Relaxed structures: I4/mmm TiAl3(112) on P6/mmm YGa2(10-11)

4 cells of TiAl3(112) on 5 of YGa2(10-11), with [1-10] along [10-1-2]; the film is strained by +3.0% and +1.3% in the plane and −0.5% along its normal. The learned potential PET-MAD placed the film on the substrate, for up to three pairs of terminations. DFT then relaxed up to 6 Å on each side of the interface, with the rest of the substrate held and the rest of the film rigid, and the same atoms of each slab alone.

The interface (72 Al, 50 Ga, 24 Ti and 25 Y atoms), relaxed in r2SCAN+rVV10:
171
Lattice="0 10.9363 0 -10.4095 5.4681 0 0 0 38.4" pbc="T T F"
Ga -6.256 3.343 6.68
Ga -2.092 3.343 6.68
Ga -8.338 8.811 6.68
Ga -4.174 8.811 6.68
Ga -0.01 8.811 6.68
Y -0.011 1.321 7.079
Y -6.256 6.789 7.079
Y -2.093 6.789 7.079
Y -8.338 12.257 7.079
Y -4.175 12.257 7.079
Ga -8.337 4.479 7.33
Ga -4.174 4.479 7.33
Ga -0.01 4.479 7.33
Ga -6.255 9.947 7.33
Ga -2.092 9.947 7.33
Ga -8.332 6.064 9.264
Ga -4.168 6.064 9.264
Ga -0.004 6.064 9.264
Ga -6.25 11.532 9.264
Ga -2.086 11.532 9.264
Y -6.246 3.807 9.766
Y -2.082 3.807 9.766
Y -8.328 9.275 9.766
Y -4.164 9.275 9.766
Y 0 9.275 9.766
Ga -0.004 1.442 10.191
Ga -6.25 6.91 10.191
Ga -2.086 6.91 10.191
Ga -8.332 12.378 10.191
Ga -4.168 12.378 10.191
Ga -4.164 3.05 11.981
Ga 0 3.05 11.981
Ga -6.246 8.518 11.981
Ga -2.082 8.518 11.981
Ga -8.328 13.986 11.981
Y -8.328 6.18 12.432
Y -4.164 6.18 12.432
Y 0 6.18 12.432
Y -6.246 11.649 12.432
Y -2.082 11.649 12.432
Ga -6.246 3.843 12.884
Ga -2.082 3.843 12.884
Ga -8.328 9.311 12.884
Ga -4.164 9.311 12.884
Ga 0 9.311 12.884
Ga -6.239 5.431 14.662
Ga -2.115 5.444 14.671
Ga -8.315 10.906 14.666
Ga -4.114 10.896 14.697
Ga -0.006 10.882 14.691
Y -10.402 8.539 15.139
Y -6.227 8.537 15.106
Y -4.122 3.08 15.18
Y -2.113 8.541 15.192
Y -8.333 14.031 15.179
Ga -0.008 6.236 15.549
Ga -8.326 6.266 15.541
Ga -6.212 11.732 15.529
Ga -4.197 6.218 15.677
Ga -2.041 11.713 15.682
Ga -6.191 13.224 17.435
Ga -0.042 7.72 17.464
Ga -8.3 7.726 17.556
Ga -1.968 2.221 17.707
Y -6.41 5.371 17.745
Y -2.074 5.408 17.717
Y -8.263 10.975 17.696
Y -10.24 5.391 17.813
Ga -4.219 7.58 17.797
Y -4.166 10.907 17.778
Ga -6.235 8.949 18.007
Ga -10.314 8.99 18.106
Ga -2.077 8.79 18.239
Ga -4.141 3.282 18.282
Ga -8.331 14.057 18.261
Al -8.337 6.796 20.233
Al -6.093 10.822 20.235
Al -0.558 5.384 20.312
Al -3.148 6.796 20.322
Ti -0.452 8.114 20.321
Al -3.174 12.397 20.331
Ti -5.813 13.544 20.294
Ti -0.575 2.629 20.426
Ti -5.706 8.102 20.396
Al -3.211 9.438 20.439
Al -3.159 4.129 20.474
Al -8.459 9.431 20.451
Al -8.396 12.272 20.492
Al -8.386 15.076 20.483
Al -5.832 5.373 20.581
Al -0.841 10.844 20.568
Ti -4.304 10.887 22.503
Al -4.308 2.682 22.628
Ti -9.475 5.416 22.628
Al -1.656 6.775 22.618
Al -6.873 9.516 22.634
Ti -9.496 10.868 22.644
Al -6.875 12.242 22.647
Al -1.69 1.342 22.671
Al -6.866 4.002 22.688
Al -1.658 4.045 22.673
Ti -4.243 5.42 22.674
Al -6.882 6.798 22.656
Al -9.493 8.125 22.662
Al -4.287 8.141 22.663
Al -1.671 9.461 22.673
Al -9.504 13.614 22.666
Al -0.174 1.298 24.908
Ti -2.778 2.672 24.906
Al -5.378 4.048 24.907
Al -0.174 4.048 24.907
Al -7.987 5.407 24.904
Al -2.782 5.407 24.904
Al -5.379 6.767 24.908
Al -0.174 6.767 24.908
Ti -7.983 8.14 24.906
Ti -2.778 8.14 24.906
Al -5.378 9.516 24.907
Al -0.174 9.516 24.907
Al -7.987 10.875 24.904
Al -2.782 10.875 24.904
Al -5.379 12.235 24.908
Ti -7.983 13.608 24.906
Al -1.299 2.673 27.175
Al -3.896 4.032 27.179
Ti -6.5 5.406 27.177
Ti -1.295 5.406 27.177
Al -9.1 6.782 27.178
Al -3.895 6.782 27.178
Al -6.504 8.141 27.175
Al -1.299 8.141 27.175
Al -9.1 9.501 27.179
Al -3.896 9.501 27.179
Ti -6.5 10.874 27.177
Ti -1.295 10.874 27.177
Al -9.1 12.25 27.178
Al -3.895 12.25 27.178
Al -6.504 13.609 27.175
Al -9.1 14.969 27.179
Al -2.41 1.298 29.442
Al -7.614 4.051 29.442
Al -2.409 4.051 29.442
Al -10.239 5.408 29.399
Al -5.034 5.408 29.399
Al -7.615 6.766 29.442
Al -2.41 6.766 29.442
Al -7.614 9.52 29.442
Al -2.409 9.519 29.442
Al -10.239 10.876 29.399
Al -5.034 10.876 29.399
Al -7.615 12.234 29.442
Ti -4.995 2.673 29.498
Ti -10.199 8.141 29.498
Ti -4.995 8.141 29.498
Ti -10.199 13.609 29.498
Ti -8.777 5.407 31.635
Ti -3.572 5.407 31.635
Ti -8.777 10.875 31.635
Ti -3.572 10.875 31.635
Al -0.89 1.264 31.696
Al -3.313 2.674 31.746
Al -6.094 4.083 31.697
Al -0.889 4.083 31.697
Al -6.095 6.733 31.696
Al -0.89 6.733 31.696
Al -8.518 8.142 31.746
Al -3.313 8.142 31.746
Al -6.094 9.551 31.697
Al -0.889 9.551 31.697
Al -6.095 12.201 31.696
Al -8.518 13.61 31.746

The strained slab of I4/mmm TiAl3(112) alone (72 Al and 24 Ti atoms), relaxed in r2SCAN+rVV10:
96
Lattice="0 10.9363 0 -10.4095 5.4681 0 0 0 25.6" pbc="T T F"
Al -3.167 3.971 7.139
Al -5.96 5.388 7.059
Al -0.755 5.388 7.059
Al -8.364 6.809 7.142
Al -3.159 6.809 7.142
Al -8.372 9.439 7.139
Al -3.167 9.439 7.139
Al -5.96 10.856 7.059
Al -0.755 10.856 7.059
Al -8.364 12.277 7.142
Al -3.159 12.277 7.142
Al -8.372 14.907 7.139
Ti -0.518 2.656 7.215
Ti -5.723 8.125 7.215
Ti -0.518 8.125 7.215
Ti -5.723 13.593 7.215
Ti -9.481 5.39 9.325
Ti -4.277 5.39 9.325
Ti -9.481 10.858 9.325
Ti -4.277 10.858 9.325
Al -1.657 1.303 9.397
Al -4.246 2.656 9.431
Al -6.865 4.004 9.398
Al -1.66 4.004 9.398
Al -6.862 6.771 9.397
Al -1.657 6.771 9.397
Al -9.451 8.125 9.431
Al -4.246 8.125 9.431
Al -6.865 9.472 9.398
Al -1.66 9.472 9.398
Al -6.862 12.239 9.397
Al -9.451 13.593 9.431
Al -0.166 1.278 11.663
Ti -2.77 2.651 11.661
Al -5.37 4.027 11.662
Al -0.165 4.027 11.662
Al -7.979 5.386 11.659
Al -2.774 5.386 11.659
Al -5.37 6.746 11.663
Al -0.166 6.746 11.663
Ti -7.975 8.119 11.661
Ti -2.77 8.119 11.661
Al -5.37 9.495 11.662
Al -0.165 9.495 11.662
Al -7.979 10.854 11.659
Al -2.774 10.854 11.659
Al -5.37 12.214 11.663
Ti -7.975 13.588 11.661
Al -1.291 2.652 13.93
Al -3.887 4.012 13.934
Ti -6.492 5.385 13.932
Ti -1.287 5.385 13.932
Al -9.092 6.761 13.933
Al -3.887 6.761 13.933
Al -6.496 8.12 13.93
Al -1.291 8.12 13.93
Al -9.092 9.48 13.934
Al -3.887 9.48 13.934
Ti -6.492 10.853 13.932
Ti -1.287 10.853 13.932
Al -9.092 12.23 13.933
Al -3.887 12.23 13.933
Al -6.496 13.588 13.93
Al -9.092 14.948 13.934
Al -2.402 1.278 16.197
Al -7.606 4.031 16.197
Al -2.401 4.031 16.197
Al -10.23 5.388 16.154
Al -5.026 5.388 16.154
Al -7.606 6.746 16.197
Al -2.402 6.746 16.197
Al -7.606 9.499 16.197
Al -2.401 9.499 16.197
Al -10.23 10.856 16.154
Al -5.026 10.856 16.154
Al -7.606 12.214 16.197
Ti -4.986 2.653 16.253
Ti -10.191 8.121 16.253
Ti -4.986 8.121 16.253
Ti -10.191 13.589 16.253
Ti -8.768 5.387 18.39
Ti -3.564 5.387 18.39
Ti -8.768 10.855 18.39
Ti -3.564 10.855 18.39
Al -0.881 1.244 18.451
Al -3.304 2.653 18.501
Al -6.086 4.062 18.452
Al -0.881 4.062 18.452
Al -6.086 6.712 18.451
Al -0.881 6.712 18.451
Al -8.509 8.121 18.501
Al -3.304 8.121 18.501
Al -6.086 9.53 18.452
Al -0.881 9.53 18.452
Al -6.086 12.18 18.451
Al -8.509 13.589 18.501
